Relaxed surfaces of InCuPt2 (P4/mmm)

Miller indices refer to the conventional cell with roughly a = 4.1 Å, c = 3.6 Å. A slab's termination, or an adsorbate's site, needn't be the most stable one. Unless it was free, the lattice is the bulk crystal's, which may come from another functional.

A (111) slab with CO added as an adsorbate (CCu4In4OPt8), relaxed in RPBE with the first 8 atoms held:
18
Lattice="5.6315 0 0 2.6359 4.9766 0 0 0 21.2975" pbc="T T F"
In 5.562 3.348 5.674
Pt 4.283 0.834 6.046
Cu 1.463 0.88 5.994
Pt 2.742 3.394 6.046
Pt 5.826 1.832 8.229
Pt 4.346 4.29 8.229
In 3 1.806 8.288
Cu 7.103 4.275 8.265
In 0.363 0.218 10.524
Pt 3.183 0.196 10.571
Pt 1.662 2.721 10.571
Cu 4.501 2.709 10.559
Cu 2.043 1.23 12.787
Pt 4.753 1.14 12.945
Pt 3.232 3.667 12.946
In 5.993 3.608 13.008
C 0.224 0.136 14.366
O 0.406 0.244 15.529

A (111) slab with CO added as an adsorbate (CCu4In4OPt8), relaxed in RPBE with the first 8 atoms held:
18
Lattice="5.6315 0 0 2.6359 4.9766 0 0 0 21.2975" pbc="T T F"
In 5.562 3.348 5.674
Pt 4.283 0.834 6.046
Cu 1.463 0.88 5.994
Pt 2.742 3.394 6.046
Pt 5.826 1.832 8.229
Pt 4.346 4.29 8.229
In 3 1.806 8.288
Cu 7.103 4.275 8.265
In 0.366 0.216 10.52
Pt 3.216 0.238 10.588
Pt 1.625 2.709 10.552
Cu 4.512 2.687 10.558
Pt 3.155 3.58 12.748
Cu 1.824 1.127 12.764
Pt 4.545 1.109 13.043
In 5.936 3.597 12.958
C 4.887 1.048 14.889
O 5.059 0.995 16.035
